Relaxed structures from a DFT study of a neutral In atom on Ga's site in clean GaN(0001)-2×2 with Ga adatoms, strained by +3.0% in its plane

They can include metastable forms and reference structures, such as a clean host or a free molecule. Learned potentials proposed many of the starting structures, and made any amorphous part.

A slab (B3F9Ga62H9InN60), relaxed in r2SCAN+rVV10 with the first 45 atoms held:
144
Lattice="11.3353 0 0 -5.6676 9.8166 0 0 0 27.5" pbc="T T F"
F 0.6 0.077 6
F 2.601 1.078 6
F 8.135 2.116 6
F 6.267 3.35 6
F 8.269 4.351 6
F 2.467 5.389 6
F 0.599 6.622 6
F 2.601 7.623 6
F -3.201 8.661 6
B 1.889 0 6.457
B 7.557 3.272 6.457
B 1.889 6.544 6.457
H 7.557 0 6.987
H -0.945 1.636 6.987
H 4.723 1.636 6.987
H 1.889 3.272 6.987
H -0.945 4.908 6.987
H 4.723 4.908 6.987
H -3.778 6.544 6.987
H -0.945 8.181 6.987
H 4.723 8.181 6.987
N 1.889 0 7.997
N 7.557 0 7.997
N -0.945 1.636 7.997
N 4.723 1.636 7.997
N 1.889 3.272 7.997
N 7.557 3.272 7.997
N -0.945 4.908 7.997
N 4.723 4.908 7.997
N -3.778 6.544 7.997
N 1.889 6.544 7.997
N -0.945 8.181 7.997
N 4.723 8.181 7.997
Ga 3.778 0 8.622
Ga 9.446 0 8.622
Ga 0.945 1.636 8.622
Ga 6.612 1.636 8.622
Ga -1.889 3.272 8.622
Ga 3.778 3.272 8.622
Ga 0.945 4.908 8.622
Ga 6.612 4.908 8.622
Ga -1.889 6.544 8.622
Ga 3.778 6.544 8.622
Ga -4.723 8.181 8.622
Ga 0.945 8.181 8.622
N 3.786 0 10.567
N 9.445 0.001 10.559
N 0.941 1.643 10.563
N 6.609 1.629 10.567
N -1.882 3.272 10.567
N 3.778 3.272 10.559
N 0.942 4.901 10.567
N 6.608 4.915 10.563
N -1.889 6.545 10.559
N 3.786 6.544 10.567
N 0.94 8.188 10.563
N 6.609 8.174 10.567
Ga 1.888 0.003 11.165
Ga -0.94 1.638 11.182
Ga 4.724 1.634 11.184
Ga 1.886 3.269 11.184
Ga 7.554 3.275 11.165
Ga -0.943 4.906 11.182
Ga 4.727 4.91 11.184
Ga 1.887 6.548 11.164
Ga 7.552 6.541 11.182
Ga -0.94 8.184 11.184
Ga 4.724 8.179 11.182
Ga 1.884 9.814 11.184
N 1.887 0.006 13.116
N -0.938 1.635 13.124
N 4.722 1.638 13.126
N 1.889 3.266 13.126
N 7.552 3.277 13.116
N -0.945 4.91 13.124
N 4.728 4.906 13.126
N 7.555 6.538 13.123
N 1.885 6.551 13.113
N -0.939 8.181 13.126
N 4.722 8.182 13.124
N 1.886 9.812 13.126
Ga 9.444 0.004 13.727
Ga 6.615 1.638 13.729
Ga 3.777 3.274 13.734
Ga 9.442 3.268 13.722
Ga 0.95 4.911 13.722
Ga -1.892 6.548 13.727
Ga 3.774 6.541 13.722
Ga -4.718 8.182 13.722
Ga -1.892 9.815 13.729
Ga 0.945 1.634 13.756
Ga 6.613 4.907 13.756
Ga 0.946 8.179 13.756
N 9.441 0.01 15.662
N 0.943 1.636 15.726
N 6.619 1.637 15.669
N 3.775 3.278 15.672
N 9.441 3.263 15.659
N 0.955 4.91 15.659
N 6.613 4.909 15.726
N 3.772 6.536 15.659
N -1.895 6.553 15.662
N -4.712 8.181 15.659
N 0.945 8.179 15.726
N -1.893 9.811 15.669
Ga 7.575 0.029 16.298
Ga 4.723 1.636 16.288
Ga 10.355 1.637 16.299
Ga 7.576 3.244 16.298
Ga 1.904 3.303 16.298
Ga -0.945 4.908 16.261
Ga 4.689 4.911 16.298
Ga 1.907 6.513 16.299
Ga -3.761 6.576 16.299
Ga -0.979 8.179 16.298
Ga 4.723 8.18 16.261
Ga -3.763 9.786 16.298
N -0.944 4.908 18.124
N 4.723 8.18 18.124
N 4.723 1.636 18.164
N 7.569 0.011 18.271
N 10.371 1.636 18.274
N 1.892 3.288 18.271
N 7.569 3.262 18.271
N 4.708 4.914 18.27
N 1.899 6.528 18.274
N -3.769 6.561 18.274
N -0.96 8.176 18.27
N -3.775 9.801 18.27
Ga 0.942 1.636 18.534
Ga 6.614 4.911 18.534
Ga 0.946 8.179 18.534
Ga 3.785 0.012 18.996
Ga 6.598 1.636 18.995
Ga -1.873 3.301 18.991
Ga 3.786 3.261 18.994
Ga 0.912 4.909 18.991
Ga -1.873 6.516 18.99
Ga 3.795 6.573 18.991
Ga 6.579 8.181 18.991
Ga 3.795 9.789 18.99
Ga -0.945 4.908 20.605
Ga 4.723 8.181 20.605
In 4.722 1.637 20.864

A slab (B3F9Ga62H9InN60), relaxed in r2SCAN+rVV10 with the first 45 atoms held:
144
Lattice="11.3353 0 0 -5.6676 9.8166 0 0 0 27.5" pbc="T T F"
F 0.6 0.077 6
F 2.601 1.078 6
F 8.135 2.116 6
F 6.267 3.35 6
F 8.269 4.351 6
F 2.467 5.389 6
F 0.599 6.622 6
F 2.601 7.623 6
F -3.201 8.661 6
B 1.889 0 6.457
B 7.557 3.272 6.457
B 1.889 6.544 6.457
H 7.557 0 6.987
H -0.945 1.636 6.987
H 4.723 1.636 6.987
H 1.889 3.272 6.987
H -0.945 4.908 6.987
H 4.723 4.908 6.987
H -3.778 6.544 6.987
H -0.945 8.181 6.987
H 4.723 8.181 6.987
N 1.889 0 7.997
N 7.557 0 7.997
N -0.945 1.636 7.997
N 4.723 1.636 7.997
N 1.889 3.272 7.997
N 7.557 3.272 7.997
N -0.945 4.908 7.997
N 4.723 4.908 7.997
N -3.778 6.544 7.997
N 1.889 6.544 7.997
N -0.945 8.181 7.997
N 4.723 8.181 7.997
Ga 3.778 0 8.622
Ga 9.446 0 8.622
Ga 0.945 1.636 8.622
Ga 6.612 1.636 8.622
Ga -1.889 3.272 8.622
Ga 3.778 3.272 8.622
Ga 0.945 4.908 8.622
Ga 6.612 4.908 8.622
Ga -1.889 6.544 8.622
Ga 3.778 6.544 8.622
Ga -4.723 8.181 8.622
Ga 0.945 8.181 8.622
N 3.786 0.001 10.568
N 9.445 0 10.559
N 0.941 1.644 10.563
N 6.608 1.63 10.568
N -1.882 3.272 10.567
N 3.778 3.272 10.559
N 0.943 4.9 10.568
N 6.607 4.915 10.563
N -1.889 6.545 10.559
N 3.786 6.542 10.568
N 0.941 8.187 10.563
N 6.609 8.174 10.567
Ga 1.888 0.004 11.165
Ga -0.939 1.639 11.181
Ga 4.723 1.636 11.187
Ga 1.888 3.269 11.187
Ga 7.554 3.275 11.165
Ga -0.942 4.906 11.182
Ga 4.727 4.908 11.187
Ga 1.888 6.547 11.165
Ga 7.552 6.541 11.181
Ga -0.94 8.184 11.182
Ga 4.724 8.177 11.182
Ga 1.884 9.814 11.182
N 1.886 0.007 13.114
N -0.938 1.636 13.122
N 4.721 1.639 13.13
N 1.891 3.266 13.131
N 7.552 3.278 13.114
N -0.944 4.909 13.122
N 4.728 4.903 13.131
N 1.886 6.55 13.114
N 7.554 6.539 13.122
N -0.939 8.181 13.124
N 4.722 8.181 13.122
N 1.886 9.812 13.124
Ga 9.444 0.003 13.722
Ga 6.616 1.639 13.728
Ga 9.441 3.269 13.72
Ga 0.951 4.909 13.726
Ga -1.891 6.548 13.722
Ga 3.775 6.54 13.726
Ga -4.718 8.184 13.72
Ga -1.894 9.815 13.728
Ga 0.945 1.635 13.758
Ga 3.777 3.274 13.751
Ga 6.613 4.907 13.758
Ga 0.946 8.178 13.753
N 9.44 0.008 15.654
N 0.94 1.634 15.727
N 6.624 1.639 15.666
N 3.776 3.277 15.695
N 9.439 3.265 15.657
N 0.954 4.909 15.661
N 6.617 4.911 15.727
N 3.773 6.536 15.661
N -1.893 6.553 15.654
N -4.713 8.183 15.657
N 0.945 8.179 15.723
N -1.897 9.808 15.666
Ga 7.578 0.027 16.289
Ga 4.727 1.63 16.294
Ga 10.347 1.636 16.292
Ga 7.575 3.247 16.296
Ga 1.9 3.303 16.321
Ga -0.946 4.909 16.259
Ga 4.691 4.914 16.32
Ga 1.908 6.511 16.298
Ga -3.757 6.582 16.292
Ga -0.978 8.176 16.289
Ga 4.723 8.182 16.259
Ga -3.766 9.789 16.296
N -0.974 4.917 18.122
N 4.731 8.21 18.122
N 4.789 1.522 18.157
N 10.342 1.634 18.266
N 1.796 3.291 18.274
N 7.56 3.263 18.278
N 4.754 4.999 18.274
N 1.899 6.528 18.273
N -3.753 6.586 18.266
N -0.957 8.154 18.264
N -3.772 9.81 18.278
N 1.919 9.815 18.264
Ga 0.906 1.631 18.529
Ga 6.637 4.94 18.529
Ga 0.948 8.176 18.525
Ga 6.612 1.617 18.936
Ga -1.872 9.808 18.936
Ga -1.877 3.303 18.994
Ga 0.876 4.918 18.983
Ga -1.878 6.517 18.986
Ga 3.805 6.608 18.983
Ga 6.58 8.185 18.994
Ga 3.798 9.793 18.986
In 3.773 3.282 19.333
Ga -0.965 4.919 20.615
Ga 4.724 8.203 20.615
Ga 4.903 1.324 20.694

A slab (B3F9Ga62H9InN60), relaxed in r2SCAN+rVV10 with the first 45 atoms held:
144
Lattice="11.3353 0 0 -5.6676 9.8166 0 0 0 27.5" pbc="T T F"
F 0.6 0.077 6
F 2.601 1.078 6
F 8.135 2.116 6
F 6.267 3.35 6
F 8.269 4.351 6
F 2.467 5.389 6
F 0.599 6.622 6
F 2.601 7.623 6
F -3.201 8.661 6
B 1.889 0 6.457
B 7.557 3.272 6.457
B 1.889 6.544 6.457
H 7.557 0 6.987
H -0.945 1.636 6.987
H 4.723 1.636 6.987
H 1.889 3.272 6.987
H -0.945 4.908 6.987
H 4.723 4.908 6.987
H -3.778 6.544 6.987
H -0.945 8.181 6.987
H 4.723 8.181 6.987
N 1.889 0 7.997
N 7.557 0 7.997
N -0.945 1.636 7.997
N 4.723 1.636 7.997
N 1.889 3.272 7.997
N 7.557 3.272 7.997
N -0.945 4.908 7.997
N 4.723 4.908 7.997
N -3.778 6.544 7.997
N 1.889 6.544 7.997
N -0.945 8.181 7.997
N 4.723 8.181 7.997
Ga 3.778 0 8.622
Ga 9.446 0 8.622
Ga 0.945 1.636 8.622
Ga 6.612 1.636 8.622
Ga -1.889 3.272 8.622
Ga 3.778 3.272 8.622
Ga 0.945 4.908 8.622
Ga 6.612 4.908 8.622
Ga -1.889 6.544 8.622
Ga 3.778 6.544 8.622
Ga -4.723 8.181 8.622
Ga 0.945 8.181 8.622
N 3.785 0 10.567
N 9.446 0.001 10.559
N 0.94 1.643 10.562
N 6.609 1.629 10.567
N -1.881 3.271 10.567
N 3.778 3.273 10.559
N 0.942 4.901 10.567
N 6.608 4.915 10.563
N -1.889 6.545 10.558
N 3.786 6.544 10.567
N 0.94 8.187 10.563
N 6.609 8.174 10.567
Ga 1.887 0.004 11.167
Ga -0.938 1.638 11.185
Ga 4.724 1.634 11.184
Ga 1.884 3.268 11.185
Ga 7.555 3.275 11.165
Ga -0.943 4.906 11.184
Ga 4.727 4.91 11.183
Ga 1.887 6.547 11.165
Ga 7.553 6.541 11.183
Ga -0.94 8.183 11.183
Ga 4.725 8.179 11.184
Ga 1.885 9.813 11.183
N 1.885 0.008 13.117
N -0.937 1.635 13.127
N 4.721 1.638 13.125
N 1.886 3.265 13.127
N 7.553 3.278 13.115
N -0.945 4.909 13.125
N 4.729 4.908 13.125
N 7.555 6.538 13.125
N 1.886 6.551 13.115
N -0.939 8.179 13.125
N 4.723 8.183 13.125
N 1.887 9.811 13.125
Ga 9.444 0.005 13.73
Ga 6.616 1.638 13.723
Ga 3.775 3.276 13.73
Ga 9.442 3.267 13.725
Ga 0.951 4.909 13.725
Ga -1.891 6.547 13.728
Ga 3.775 6.542 13.723
Ga -4.717 8.183 13.725
Ga -1.895 9.813 13.725
Ga 0.945 1.634 13.773
Ga 6.613 4.907 13.756
Ga 0.945 8.179 13.756
N 9.439 0.009 15.663
N 0.945 1.636 15.743
N 6.621 1.637 15.662
N 3.774 3.282 15.663
N 9.439 3.264 15.66
N 0.955 4.91 15.66
N 6.612 4.908 15.726
N 3.773 6.537 15.662
N -1.894 6.552 15.665
N -4.712 8.18 15.66
N 0.945 8.18 15.727
N -1.894 9.807 15.66
Ga 7.573 0.032 16.296
Ga 4.718 1.636 16.256
Ga 10.36 1.637 16.322
Ga 7.574 3.241 16.296
Ga 1.904 3.299 16.322
Ga -0.942 4.903 16.256
Ga 4.687 4.91 16.296
Ga 1.908 6.514 16.296
Ga -3.76 6.575 16.296
Ga -0.981 8.18 16.296
Ga 4.726 8.185 16.256
Ga -3.763 9.79 16.322
N 4.714 1.636 18.124
N -0.94 4.9 18.123
N 4.728 8.188 18.124
N 7.538 0.015 18.276
N 10.235 1.637 18.268
N 7.538 3.258 18.276
N 1.967 3.407 18.269
N 4.72 4.932 18.275
N -3.757 6.536 18.275
N 1.911 6.554 18.276
N -0.948 8.158 18.275
N -3.701 9.682 18.268
Ga 6.612 4.909 18.528
Ga 0.945 8.181 18.529
In 0.945 1.636 18.941
Ga 6.556 1.637 18.98
Ga 3.816 3.28 18.976
Ga 9.421 3.301 18.977
Ga 0.932 4.945 18.977
Ga -1.861 6.496 18.979
Ga 3.807 6.593 18.98
Ga 6.6 8.144 18.977
Ga -1.852 9.809 18.977
Ga 3.753 9.788 18.976
Ga 4.675 1.636 20.599
Ga -0.921 4.867 20.599
Ga 4.746 8.222 20.599

A slab (B3F9Ga62H9InN60), relaxed in r2SCAN+rVV10 with the first 45 atoms held:
144
Lattice="11.3353 0 0 -5.6676 9.8166 0 0 0 27.5" pbc="T T F"
F 0.6 0.077 6
F 2.601 1.078 6
F 8.135 2.116 6
F 6.267 3.35 6
F 8.269 4.351 6
F 2.467 5.389 6
F 0.599 6.622 6
F 2.601 7.623 6
F -3.201 8.661 6
B 1.889 0 6.457
B 7.557 3.272 6.457
B 1.889 6.544 6.457
H 7.557 0 6.987
H -0.945 1.636 6.987
H 4.723 1.636 6.987
H 1.889 3.272 6.987
H -0.945 4.908 6.987
H 4.723 4.908 6.987
H -3.778 6.544 6.987
H -0.945 8.181 6.987
H 4.723 8.181 6.987
N 1.889 0 7.997
N 7.557 0 7.997
N -0.945 1.636 7.997
N 4.723 1.636 7.997
N 1.889 3.272 7.997
N 7.557 3.272 7.997
N -0.945 4.908 7.997
N 4.723 4.908 7.997
N -3.778 6.544 7.997
N 1.889 6.544 7.997
N -0.945 8.181 7.997
N 4.723 8.181 7.997
Ga 3.778 0 8.622
Ga 9.446 0 8.622
Ga 0.945 1.636 8.622
Ga 6.612 1.636 8.622
Ga -1.889 3.272 8.622
Ga 3.778 3.272 8.622
Ga 0.945 4.908 8.622
Ga 6.612 4.908 8.622
Ga -1.889 6.544 8.622
Ga 3.778 6.544 8.622
Ga -4.723 8.181 8.622
Ga 0.945 8.181 8.622
N 3.786 0.001 10.572
N 9.447 0.001 10.557
N 0.938 1.643 10.561
N 6.608 1.629 10.573
N -1.88 3.272 10.566
N 3.779 3.272 10.564
N 0.941 4.903 10.566
N 6.609 4.917 10.561
N -1.891 6.544 10.557
N 3.785 6.546 10.566
N 0.941 8.185 10.561
N 6.608 8.172 10.566
Ga 1.882 0.003 11.161
Ga -0.94 1.638 11.186
Ga 4.724 1.634 11.202
Ga 1.879 3.269 11.18
Ga 7.558 3.28 11.161
Ga -0.943 4.906 11.184
Ga 4.73 4.916 11.18
Ga 1.888 6.547 11.168
Ga 7.553 6.542 11.186
Ga -0.938 8.178 11.18
Ga 4.724 8.179 11.184
Ga 1.888 9.809 11.18
N 1.872 0.004 13.108
N -0.938 1.635 13.129
N 1.874 3.269 13.118
N 7.562 3.289 13.108
N -0.945 4.91 13.123
N 4.733 4.92 13.118
N 7.555 6.538 13.129
N 1.886 6.551 13.119
N -0.934 8.167 13.118
N 4.722 8.182 13.123
N 1.896 9.8 13.118
N 4.722 1.638 13.162
Ga 9.45 0.002 13.735
Ga 6.656 1.638 13.71
Ga -1.887 3.271 13.731
Ga 3.757 3.309 13.715
Ga 0.945 4.915 13.73
Ga -1.893 6.542 13.735
Ga 3.773 6.548 13.731
Ga 6.612 8.178 13.731
Ga -1.913 9.78 13.71
Ga 0.946 1.634 13.764
Ga 6.613 4.906 13.764
Ga 0.945 8.179 13.764
N 6.781 1.637 15.632
N 3.694 3.418 15.635
N -1.974 9.671 15.632
N 9.468 0.003 15.671
N 0.953 1.636 15.738
N -1.867 3.27 15.668
N 0.936 4.93 15.668
N 6.608 4.901 15.738
N -1.903 6.527 15.671
N 3.764 6.563 15.668
N 0.94 8.187 15.738
N 6.604 8.16 15.668
In 4.723 1.636 16.242
Ga 7.616 0.018 16.32
Ga 10.364 1.637 16.31
Ga 1.874 3.333 16.32
Ga 7.616 3.254 16.32
Ga -0.945 4.908 16.279
Ga 4.677 4.952 16.32
Ga 1.902 6.522 16.311
Ga -3.766 6.568 16.31
Ga -0.99 8.139 16.32
Ga 4.723 8.18 16.279
Ga -3.793 9.756 16.32
N -0.945 4.908 18.142
N 4.723 8.18 18.142
N 7.567 0.016 18.299
N 4.723 1.636 18.282
N 10.374 1.637 18.287
N 1.897 3.289 18.299
N 7.567 3.257 18.299
N 4.704 4.91 18.298
N 1.897 6.531 18.287
N -3.771 6.559 18.287
N -0.963 8.18 18.298
N -3.77 9.801 18.299
Ga 0.946 1.637 18.552
Ga 6.612 4.908 18.552
Ga 0.944 8.182 18.552
Ga -1.868 3.3 19.014
Ga 0.91 4.913 19.013
Ga -1.876 6.513 19.013
Ga 3.791 6.576 19.013
Ga 6.578 8.177 19.013
Ga 3.799 9.79 19.013
Ga 3.785 0.012 19.07
Ga 6.599 1.637 19.07
Ga 3.785 3.261 19.069
Ga -0.945 4.908 20.63
Ga 4.723 8.181 20.629
Ga 4.723 1.637 20.703

A slab (B3F9Ga62H9InN60), relaxed in r2SCAN+rVV10 with the first 45 atoms held:
144
Lattice="11.3353 0 0 -5.6676 9.8166 0 0 0 27.5" pbc="T T F"
F 0.6 0.077 6
F 2.601 1.078 6
F 8.135 2.116 6
F 6.267 3.35 6
F 8.269 4.351 6
F 2.467 5.389 6
F 0.599 6.622 6
F 2.601 7.623 6
F -3.201 8.661 6
B 1.889 0 6.457
B 7.557 3.272 6.457
B 1.889 6.544 6.457
H 7.557 0 6.987
H -0.945 1.636 6.987
H 4.723 1.636 6.987
H 1.889 3.272 6.987
H -0.945 4.908 6.987
H 4.723 4.908 6.987
H -3.778 6.544 6.987
H -0.945 8.181 6.987
H 4.723 8.181 6.987
N 1.889 0 7.997
N 7.557 0 7.997
N -0.945 1.636 7.997
N 4.723 1.636 7.997
N 1.889 3.272 7.997
N 7.557 3.272 7.997
N -0.945 4.908 7.997
N 4.723 4.908 7.997
N -3.778 6.544 7.997
N 1.889 6.544 7.997
N -0.945 8.181 7.997
N 4.723 8.181 7.997
Ga 3.778 0 8.622
Ga 9.446 0 8.622
Ga 0.945 1.636 8.622
Ga 6.612 1.636 8.622
Ga -1.889 3.272 8.622
Ga 3.778 3.272 8.622
Ga 0.945 4.908 8.622
Ga 6.612 4.908 8.622
Ga -1.889 6.544 8.622
Ga 3.778 6.544 8.622
Ga -4.723 8.181 8.622
Ga 0.945 8.181 8.622
N 9.445 -0.001 10.558
N 0.941 1.644 10.567
N 6.611 1.629 10.566
N -1.883 3.272 10.565
N 3.777 3.272 10.563
N 0.942 4.901 10.571
N 6.61 4.915 10.562
N -1.89 6.546 10.558
N 3.787 6.546 10.565
N 0.939 8.189 10.562
N 6.608 8.173 10.566
N -1.881 9.815 10.565
Ga 1.889 0 11.163
Ga -0.944 1.638 11.181
Ga 4.727 1.63 11.181
Ga 1.885 3.269 11.198
Ga 7.555 3.275 11.168
Ga -0.948 4.906 11.181
Ga 4.73 4.914 11.18
Ga 7.553 6.541 11.183
Ga 1.889 6.551 11.161
Ga -0.94 8.183 11.186
Ga 4.724 8.179 11.186
Ga 1.885 9.813 11.183
N 4.73 1.628 13.119
N 10.387 1.633 13.12
N 7.554 3.278 13.119
N -0.957 4.911 13.119
N 4.737 4.916 13.118
N 7.555 6.539 13.124
N 1.889 6.561 13.108
N -0.939 8.18 13.129
N 4.722 8.181 13.128
N -3.779 9.813 13.11
N 1.887 9.811 13.124
N 1.888 3.268 13.154
Ga 9.441 0.001 13.734
Ga 0.932 1.611 13.748
Ga 6.622 1.636 13.729
Ga 3.806 3.275 13.717
Ga 9.443 3.267 13.733
Ga 0.934 4.935 13.712
Ga 3.774 6.54 13.729
Ga -1.896 6.551 13.734
Ga -4.719 8.178 13.729
Ga -1.895 9.814 13.733
Ga 6.618 4.908 13.76
Ga 0.944 8.184 13.76
N 3.921 3.279 15.636
N 0.879 5.036 15.632
N 0.875 1.516 15.7
N 6.648 1.63 15.668
N 9.45 3.261 15.674
N 6.637 4.912 15.732
N 3.768 6.527 15.67
N -1.912 6.572 15.671
N 0.936 8.204 15.732
N 6.614 8.16 15.667
N -1.902 9.815 15.674
N 3.76 9.808 15.67
Ga 7.576 0.027 16.309
Ga 4.763 1.624 16.28
Ga 10.338 1.609 16.318
Ga 7.583 3.241 16.308
Ga -0.975 4.937 16.28
Ga 4.727 4.918 16.311
Ga -3.766 6.575 16.309
Ga 1.896 6.552 16.311
Ga -0.985 8.188 16.307
Ga 4.719 8.174 16.27
Ga -3.776 9.757 16.319
In 1.908 3.307 16.353
N 4.716 1.634 18.147
N -0.942 4.901 18.147
N 4.719 8.173 18.135
N 7.567 0.007 18.284
N 10.367 1.628 18.299
N 7.567 3.253 18.286
N 4.706 4.901 18.295
N 1.892 6.525 18.295
N -3.777 6.556 18.284
N -0.966 8.18 18.285
N -3.774 9.792 18.3
N 1.886 3.267 18.52
Ga 0.929 1.609 18.644
Ga 6.614 4.902 18.555
Ga 0.939 8.18 18.554
Ga 3.796 0.029 19.001
Ga 6.593 1.627 19.005
Ga -1.872 3.302 19.001
Ga -1.887 6.523 19.004
Ga 3.792 6.567 19.001
Ga 6.574 8.168 19.009
Ga 3.787 9.777 19.008
Ga 3.828 3.239 19.087
Ga 0.892 4.935 19.087
Ga 4.773 1.593 20.643
Ga -1.008 4.93 20.643
Ga 4.717 8.171 20.623

A slab (B3F9Ga62H9InN60), relaxed in r2SCAN+rVV10 with the first 45 atoms held:
144
Lattice="11.3353 0 0 -5.6676 9.8166 0 0 0 27.5" pbc="T T F"
F 0.6 0.077 6
F 2.601 1.078 6
F 8.135 2.116 6
F 6.267 3.35 6
F 8.269 4.351 6
F 2.467 5.389 6
F 0.599 6.622 6
F 2.601 7.623 6
F -3.201 8.661 6
B 1.889 0 6.457
B 7.557 3.272 6.457
B 1.889 6.544 6.457
H 7.557 0 6.987
H -0.945 1.636 6.987
H 4.723 1.636 6.987
H 1.889 3.272 6.987
H -0.945 4.908 6.987
H 4.723 4.908 6.987
H -3.778 6.544 6.987
H -0.945 8.181 6.987
H 4.723 8.181 6.987
N 1.889 0 7.997
N 7.557 0 7.997
N -0.945 1.636 7.997
N 4.723 1.636 7.997
N 1.889 3.272 7.997
N 7.557 3.272 7.997
N -0.945 4.908 7.997
N 4.723 4.908 7.997
N -3.778 6.544 7.997
N 1.889 6.544 7.997
N -0.945 8.181 7.997
N 4.723 8.181 7.997
Ga 3.778 0 8.622
Ga 9.446 0 8.622
Ga 0.945 1.636 8.622
Ga 6.612 1.636 8.622
Ga -1.889 3.272 8.622
Ga 3.778 3.272 8.622
Ga 0.945 4.908 8.622
Ga 6.612 4.908 8.622
Ga -1.889 6.544 8.622
Ga 3.778 6.544 8.622
Ga -4.723 8.181 8.622
Ga 0.945 8.181 8.622
N 9.446 0 10.559
N 0.931 1.633 10.558
N 6.622 1.626 10.562
N -1.882 3.272 10.571
N 3.778 3.273 10.582
N 0.932 4.911 10.563
N 6.621 4.918 10.558
N -1.889 6.545 10.559
N 3.782 6.557 10.563
N 0.941 8.187 10.566
N 6.609 8.174 10.571
N -1.886 9.804 10.562
Ga 1.887 0.003 11.171
Ga 4.742 1.604 11.166
Ga 10.388 1.636 11.189
Ga 1.85 3.269 11.166
Ga 7.555 3.275 11.171
Ga -0.951 4.908 11.189
Ga 4.745 4.941 11.166
Ga -3.777 6.547 11.189
Ga 1.887 6.548 11.171
Ga -0.938 8.176 11.189
Ga 4.726 8.186 11.189
Ga 1.89 9.808 11.189
N 1.89 0.013 13.126
N 4.8 1.503 13.091
N 10.369 1.63 13.133
N 1.73 3.266 13.091
N 7.545 3.278 13.126
N -0.972 4.915 13.134
N 4.808 5.043 13.091
N 1.89 6.544 13.127
N -3.762 6.559 13.133
N -0.93 8.154 13.133
N 4.731 8.208 13.133
N 1.905 9.79 13.133
Ga 9.444 0.004 13.745
Ga 6.647 1.61 13.738
In 3.776 3.277 13.718
Ga 9.434 3.269 13.737
Ga 0.91 4.921 13.739
Ga -1.891 6.549 13.745
Ga 3.785 6.581 13.739
Ga -4.714 8.19 13.737
Ga -1.884 9.774 13.738
Ga 0.906 1.624 13.77
Ga 6.642 4.936 13.77
Ga 0.949 8.172 13.769
N 9.44 0.01 15.684
N 0.941 1.638 15.747
N 6.623 1.635 15.68
N 9.437 3.264 15.678
N 0.952 4.909 15.681
N 6.613 4.912 15.747
N 3.775 6.538 15.681
N -1.895 6.555 15.684
N -4.711 8.184 15.678
N 0.946 8.179 15.745
N -1.893 9.807 15.68
N 3.772 3.284 15.828
Ga 7.576 0.028 16.323
Ga 4.731 1.622 16.318
Ga 10.352 1.638 16.322
Ga 7.571 3.243 16.321
Ga -0.949 4.909 16.287
Ga 1.908 6.512 16.321
Ga -3.761 6.579 16.322
Ga -0.978 8.178 16.323
Ga 4.725 8.185 16.287
Ga -3.761 9.79 16.321
Ga 1.888 3.305 16.359
Ga 4.695 4.926 16.359
N -0.945 4.906 18.149
N 4.725 8.18 18.149
N 4.733 1.619 18.177
N 7.567 0.011 18.299
N 10.37 1.636 18.298
N 1.885 3.283 18.333
N 7.565 3.255 18.3
N 4.716 4.917 18.333
N 1.9 6.525 18.3
N -3.768 6.562 18.298
N -0.959 8.177 18.299
N -3.768 9.801 18.3
Ga 0.939 1.629 18.576
Ga 6.622 4.91 18.576
Ga 0.947 8.177 18.559
Ga 3.795 0.017 19.029
Ga 6.589 1.631 19.029
Ga 3.798 3.24 19.027
Ga -1.873 3.3 19.014
Ga 0.907 4.912 19.03
Ga -1.873 6.518 19.014
Ga 3.794 6.579 19.03
Ga 6.581 8.181 19.014
Ga 3.795 9.79 19.014
Ga 4.728 1.627 20.646
Ga -0.957 4.912 20.634
Ga 4.726 8.193 20.634
